Relaxed structures: Fm-3m Cu(110) on Ia-3 Tm2O3(110)

8 cells of Cu(110) on 1 of Tm2O3(110), with [1-12] along [1-1-1]; the film is strained by +2.6% and +2.6% in the plane and −1.5% along its normal. The learned potential PET-MAD placed the film on the substrate, for up to three pairs of terminations. DFT then relaxed up to 6 Å on each side of the interface, with the rest of the substrate held and the rest of the film rigid, and the same atoms of each slab alone.

The interface (Cu80O60Tm40), relaxed in r2SCAN+rVV10:
180
Lattice="8.9741 0 0 -2.9914 8.4608 0 0 0 43.2" pbc="T T F"
O 3.781 2.333 6.625
O 0.817 4.177 6.572
Tm 4.268 0.216 6.736
O 6.545 5.836 6.771
O 2.389 6.799 6.794
Tm 1.495 2.155 6.921
Tm 4.523 6.399 6.98
O 8.277 1.856 7.138
Tm -1.257 4.062 7.131
O 2.242 0.004 7.192
Tm 1.675 5.228 8.307
O 5.128 0.747 8.621
O 3.954 5.115 8.588
O 5.145 7.646 8.583
Tm 4.297 2.916 8.709
Tm -1.66 7.125 8.654
O 1.999 2.999 8.871
O 6.458 3.315 8.878
O -0.471 5.265 8.86
Tm 7.327 1.216 8.991
O -0.73 8.374 10.302
O 1.982 6.26 10.371
Tm 4.284 6.454 10.411
O -0.456 2.254 10.576
Tm -1.48 4.241 10.64
O 6.456 6.208 10.711
Tm 1.493 8.455 10.652
Tm 1.702 2.003 10.87
O 3.986 2.202 10.855
O 6.715 0.06 10.971
Tm -1.298 7.263 12.304
O 6.439 3.17 12.381
O 3.972 5.47 12.39
Tm 7.676 1.337 12.546
O -0.457 5.144 12.466
Tm 1.694 5.568 12.546
O 2.01 3.399 12.626
O 0.842 0.782 12.711
O 0.842 7.684 12.702
Tm 4.289 3.313 12.788
Tm 7.281 4.37 14.135
O -2.28 6.58 14.142
O 3.833 8.456 14.057
O 3.703 1.794 14.293
Tm 1.496 2.115 14.378
Tm 4.487 6.346 14.378
O -0.712 2.437 14.463
O 2.28 6.111 14.614
Tm 1.693 8.321 14.62
O 5.141 4.235 14.699
Tm 7.676 0.918 15.967
O 2.149 3.448 16.045
O 0.981 0.831 16.13
O -0.842 5.008 16.053
Tm 4.289 2.893 16.21
Tm -1.694 7.123 16.21
O 0.457 7.547 16.289
O 5.526 1.061 16.374
O 5.002 7.221 16.366
Tm 1.298 5.428 16.452
O 5.271 4.143 17.72
O 7.993 2.071 17.805
Tm 1.298 2.255 17.799
Tm 4.487 0 18.041
Tm -1.496 4.23 18.041
O 2.535 6.487 17.956
O 3.448 1.974 18.126
Tm 4.685 6.206 18.284
O -2.01 6.39 18.278
O 0.712 4.318 18.363
Tm 4.695 3.031 19.636
O 0.982 1.219 19.707
O 0.457 7.402 19.726
O 5.527 0.905 19.802
Tm 7.675 1.328 19.864
Tm 1.703 5.569 19.88
O 6.835 3.461 20.036
O 3.833 5.007 20.042
O 5.001 7.618 19.967
Tm -1.707 7.535 20.11
O 0.865 4.231 21.415
Tm 4.3 0.118 21.493
O 3.714 2.32 21.457
Tm 1.503 2.117 21.697
O 6.684 6.049 21.651
Tm 4.462 6.314 21.78
O 2.274 6.652 21.799
O 8.278 1.875 21.916
Tm -1.303 4.103 21.986
O 2.151 0.006 22.062
Tm 1.685 5.119 23.292
O 5.172 0.787 23.4
O 3.899 4.992 23.412
O 5.163 7.662 23.385
Tm 4.274 2.867 23.506
O 6.449 3.236 23.519
Tm -1.705 7.165 23.476
O 2.024 2.968 23.607
O -0.443 5.435 23.588
Tm 7.253 1.147 23.655
Cu 3.778 5.183 25.437
Cu 5.026 0.8 25.465
Cu 2.056 2.973 25.53
Cu 6.577 3.209 25.514
Cu -0.745 5.17 25.515
Cu 5.109 7.372 25.456
Cu 0.66 7.24 25.635
Cu 0.605 0.949 25.653
Cu 7.299 1.004 26.636
Cu 4.354 3.01 26.636
Cu 1.49 5.139 26.639
Cu 2.914 7.241 26.634
Cu -1.601 7.298 26.627
Cu 2.86 0.9 26.664
Cu -0.153 3.057 26.678
Cu 5.924 5.262 26.664
Cu 5.119 0.922 27.881
Cu 2.126 3.035 27.907
Cu 6.59 3.092 27.906
Cu 3.681 5.15 27.871
Cu -0.829 5.173 27.897
Cu 5.118 7.322 27.879
Cu 0.625 0.951 27.998
Cu 0.652 7.264 27.98
Cu 2.889 0.934 29.143
Cu 7.353 0.958 29.135
Cu 4.373 3.049 29.137
Cu 1.411 5.155 29.134
Cu 5.882 5.188 29.142
Cu -1.606 7.285 29.132
Cu 2.898 7.278 29.131
Cu -0.121 3.065 29.152
Cu 5.127 0.939 30.339
Cu -0.849 5.176 30.345
Cu 3.638 5.171 30.336
Cu 5.128 7.293 30.336
Cu 0.638 0.942 30.38
Cu 2.137 3.053 30.35
Cu 6.617 3.066 30.351
Cu 0.648 7.282 30.372
Cu 2.886 0.943 31.59
Cu 7.373 0.943 31.59
Cu -0.106 3.058 31.59
Cu 4.381 3.058 31.59
Cu 1.39 5.173 31.59
Cu 5.877 5.173 31.59
Cu -1.601 7.289 31.59
Cu 2.886 7.289 31.59
Cu 0.643 0.944 32.812
Cu 5.13 0.944 32.812
Cu 2.139 3.059 32.812
Cu 6.626 3.059 32.812
Cu -0.852 5.175 32.812
Cu 3.635 5.175 32.812
Cu 0.643 7.29 32.812
Cu 5.13 7.29 32.812
Cu 2.888 0.946 34.02
Cu 7.375 0.946 34.02
Cu -0.104 3.062 34.02
Cu 4.383 3.062 34.02
Cu 1.392 5.177 34.02
Cu 5.879 5.177 34.02
Cu -1.599 7.292 34.02
Cu 2.888 7.292 34.02
Cu 0.642 0.943 35.319
Cu 5.129 0.943 35.319
Cu 2.138 3.058 35.319
Cu 6.625 3.058 35.319
Cu -0.854 5.174 35.319
Cu 3.634 5.174 35.319
Cu 0.642 7.289 35.319
Cu 5.129 7.289 35.319
Cu 2.884 0.942 36.405
Cu 7.371 0.942 36.405
Cu -0.107 3.057 36.405
Cu 4.38 3.057 36.405
Cu 1.389 5.173 36.405
Cu 5.876 5.173 36.405
Cu -1.603 7.288 36.405
Cu 2.884 7.288 36.405

The strained slab of Fm-3m Cu(110) alone (Cu80), relaxed in r2SCAN+rVV10:
80
Lattice="8.9741 0 0 -2.9914 8.4608 0 0 0 24" pbc="T T F"
Cu 0.647 0.942 6.57
Cu 5.134 0.942 6.57
Cu 2.143 3.057 6.57
Cu 6.63 3.057 6.57
Cu -0.849 5.172 6.57
Cu 3.639 5.172 6.57
Cu 0.647 7.287 6.57
Cu 5.134 7.287 6.57
Cu 2.891 0.942 7.656
Cu 7.378 0.942 7.656
Cu -0.1 3.057 7.656
Cu 4.387 3.057 7.656
Cu 1.396 5.172 7.656
Cu 5.883 5.172 7.656
Cu -1.596 7.287 7.656
Cu 2.891 7.287 7.656
Cu 0.647 0.942 8.954
Cu 5.135 0.942 8.954
Cu 2.143 3.057 8.954
Cu 6.63 3.057 8.954
Cu -0.848 5.172 8.954
Cu 3.639 5.172 8.954
Cu 0.647 7.287 8.954
Cu 5.135 7.287 8.954
Cu 2.891 0.941 10.158
Cu 7.378 0.941 10.158
Cu -0.1 3.056 10.158
Cu 4.386 3.056 10.158
Cu 1.395 5.171 10.158
Cu 5.882 5.171 10.158
Cu -1.596 7.286 10.158
Cu 2.891 7.286 10.158
Cu 0.647 0.94 11.387
Cu 5.134 0.94 11.387
Cu 2.143 3.055 11.387
Cu 6.63 3.055 11.387
Cu -0.849 5.171 11.387
Cu 3.638 5.171 11.387
Cu 0.647 7.286 11.387
Cu 5.134 7.286 11.387
Cu 2.89 0.94 12.615
Cu 7.377 0.94 12.615
Cu -0.101 3.055 12.615
Cu 4.386 3.055 12.615
Cu 1.395 5.171 12.615
Cu 5.882 5.171 12.615
Cu -1.597 7.286 12.615
Cu 2.89 7.286 12.615
Cu 0.648 0.942 13.836
Cu 5.135 0.942 13.836
Cu 2.144 3.057 13.836
Cu 6.631 3.057 13.836
Cu -0.848 5.172 13.836
Cu 3.639 5.172 13.836
Cu 0.648 7.287 13.836
Cu 5.135 7.287 13.836
Cu 2.892 0.944 15.045
Cu 7.379 0.944 15.045
Cu -0.099 3.059 15.045
Cu 4.388 3.059 15.045
Cu 1.397 5.174 15.045
Cu 5.884 5.174 15.045
Cu -1.595 7.289 15.045
Cu 2.892 7.289 15.045
Cu 0.647 0.941 16.343
Cu 5.134 0.941 16.343
Cu 2.142 3.056 16.343
Cu 6.63 3.056 16.343
Cu -0.849 5.171 16.343
Cu 3.638 5.171 16.343
Cu 0.647 7.286 16.343
Cu 5.134 7.286 16.343
Cu 2.889 0.939 17.43
Cu 7.376 0.939 17.43
Cu -0.103 3.055 17.43
Cu 4.385 3.055 17.43
Cu 1.393 5.17 17.43
Cu 5.88 5.17 17.43
Cu -1.598 7.285 17.43
Cu 2.889 7.285 17.43

The interface (Cu80O60Tm40), relaxed in r2SCAN+rVV10:
180
Lattice="8.9741 0 0 -2.9914 8.4608 0 0 0 43.2" pbc="T T F"
O 5.285 7.803 6.626
O 5.024 0.738 6.654
Tm 1.668 5.014 6.656
O 3.837 5.029 6.683
O -0.47 5.385 6.831
Tm 4.261 2.841 6.862
Tm -1.702 7.145 6.906
O 1.955 2.964 6.966
O 6.354 3.212 7.042
Tm 7.169 1.152 7.079
Tm 4.294 6.427 8.286
O -0.754 8.384 8.337
O 1.958 6.209 8.435
O -0.494 2.21 8.603
Tm -1.48 4.199 8.57
Tm 1.469 8.436 8.64
O 6.466 6.216 8.701
Tm 1.652 2.002 8.937
O 3.959 2.175 8.931
O 6.672 0.063 8.961
Tm -1.324 7.247 10.344
O 6.459 3.179 10.403
O 4.008 5.509 10.378
O -0.474 5.143 10.479
Tm 7.643 1.317 10.561
Tm 1.699 5.575 10.586
O 0.826 0.785 10.745
O 2.008 3.395 10.669
O 0.832 7.704 10.722
Tm 4.305 3.314 10.81
Tm 7.281 4.37 12.234
O -2.28 6.58 12.241
O 3.833 8.456 12.156
O 3.703 1.794 12.392
Tm 1.496 2.115 12.477
Tm 4.487 6.346 12.477
O -0.712 2.437 12.562
O 2.28 6.111 12.713
Tm 1.693 8.321 12.719
O 5.141 4.235 12.798
Tm 7.676 0.918 14.066
O 2.149 3.448 14.144
O 0.981 0.831 14.229
O -0.842 5.008 14.152
Tm 4.289 2.893 14.308
Tm -1.694 7.123 14.308
O 0.457 7.547 14.388
O 5.526 1.061 14.473
O 5.002 7.221 14.465
Tm 1.298 5.428 14.551
O 5.271 4.143 15.819
O 7.993 2.071 15.904
Tm 1.298 2.255 15.898
Tm 4.487 0 16.14
Tm -1.496 4.23 16.14
O 2.535 6.487 16.055
O 3.448 1.974 16.225
Tm 4.685 6.206 16.383
O -2.01 6.39 16.376
O 0.712 4.318 16.461
Tm 4.685 3.033 17.73
O 0.981 1.24 17.816
O 0.456 7.4 17.807
O 5.526 0.913 17.892
Tm 7.676 1.337 17.972
Tm 1.694 5.568 17.972
O 6.825 3.453 18.128
O 3.833 5.012 18.137
O 5.002 7.63 18.052
Tm -1.693 7.543 18.214
O 0.83 4.238 19.492
Tm 4.276 0.143 19.564
O 3.698 2.349 19.561
O 6.7 6.032 19.745
Tm 1.49 2.118 19.796
Tm 4.491 6.346 19.81
O 2.278 6.674 19.889
O 8.257 1.878 20.039
Tm -1.294 4.091 20.043
O 2.139 0.004 20.163
Tm 1.704 5.174 21.423
O 5.104 0.785 21.481
O 3.951 5.073 21.544
O 5.13 7.645 21.513
Tm 4.298 2.918 21.637
Tm -1.706 7.122 21.729
O 2.006 3.009 21.759
O 6.471 3.311 21.754
O -0.455 5.28 21.828
Tm 7.268 1.175 21.91
O 2.022 6.33 23.244
Tm 4.268 6.49 23.227
O -0.793 8.414 23.264
O -0.455 2.22 23.354
Tm -1.424 4.213 23.409
O 6.356 5.996 23.45
Tm 1.468 8.458 23.432
Tm 1.687 2.001 23.61
O 3.913 2.166 23.608
O 6.627 0.053 23.658
Cu 2.01 6.065 25.284
Cu 8.194 1.963 25.39
Cu 6.517 6.171 25.421
Cu -0.868 8.195 25.386
Cu 3.78 1.981 25.548
Cu 0.655 4.033 25.609
Cu 5.118 4.072 25.558
Cu 3.654 8.355 25.555
Cu 1.454 1.892 26.602
Cu 7.362 4.048 26.571
Cu 2.872 4.05 26.597
Cu -0.17 6.132 26.567
Cu 4.282 6.172 26.561
Cu 1.374 8.238 26.58
Cu 5.889 8.282 26.6
Cu 5.95 1.969 26.66
Cu 8.148 1.91 27.824
Cu 2.084 6.143 27.783
Cu 6.58 6.153 27.824
Cu -0.858 8.243 27.82
Cu 3.651 1.908 27.888
Cu 5.104 4.039 27.913
Cu 3.618 8.262 27.894
Cu 0.623 4.016 27.95
Cu 1.391 1.895 29.089
Cu 5.878 1.909 29.107
Cu 2.863 4.028 29.085
Cu 7.349 4.025 29.078
Cu -0.136 6.141 29.069
Cu 4.346 6.144 29.074
Cu 1.374 8.246 29.085
Cu 5.867 8.256 29.087
Cu 3.621 1.904 30.309
Cu 8.11 1.907 30.284
Cu 0.621 4.022 30.329
Cu 5.109 4.026 30.314
Cu 2.115 6.139 30.27
Cu 6.599 6.138 30.282
Cu -0.868 8.247 30.283
Cu 3.619 8.251 30.312
Cu 1.373 1.906 31.537
Cu 5.86 1.906 31.537
Cu 2.868 4.021 31.537
Cu 7.355 4.021 31.537
Cu -0.123 6.137 31.537
Cu 4.364 6.137 31.537
Cu 1.373 8.252 31.537
Cu 5.86 8.252 31.537
Cu 3.617 1.907 32.758
Cu 8.104 1.907 32.758
Cu 0.626 4.023 32.758
Cu 5.113 4.023 32.758
Cu 2.122 6.138 32.758
Cu 6.609 6.138 32.758
Cu -0.87 8.253 32.758
Cu 3.617 8.253 32.758
Cu 1.375 1.91 33.967
Cu 5.862 1.91 33.967
Cu 2.87 4.025 33.967
Cu 7.357 4.025 33.967
Cu -0.121 6.14 33.967
Cu 4.366 6.14 33.967
Cu 1.375 8.255 33.967
Cu 5.862 8.255 33.967
Cu 3.616 1.907 35.265
Cu 8.103 1.907 35.265
Cu 0.625 4.022 35.265
Cu 5.112 4.022 35.265
Cu 2.12 6.137 35.265
Cu 6.607 6.137 35.265
Cu -0.871 8.252 35.265
Cu 3.616 8.252 35.265
Cu 1.371 1.905 36.351
Cu 5.858 1.905 36.351
Cu 2.867 4.021 36.351
Cu 7.354 4.021 36.351
Cu -0.124 6.136 36.351
Cu 4.363 6.136 36.351
Cu 1.371 8.251 36.351
Cu 5.858 8.251 36.351
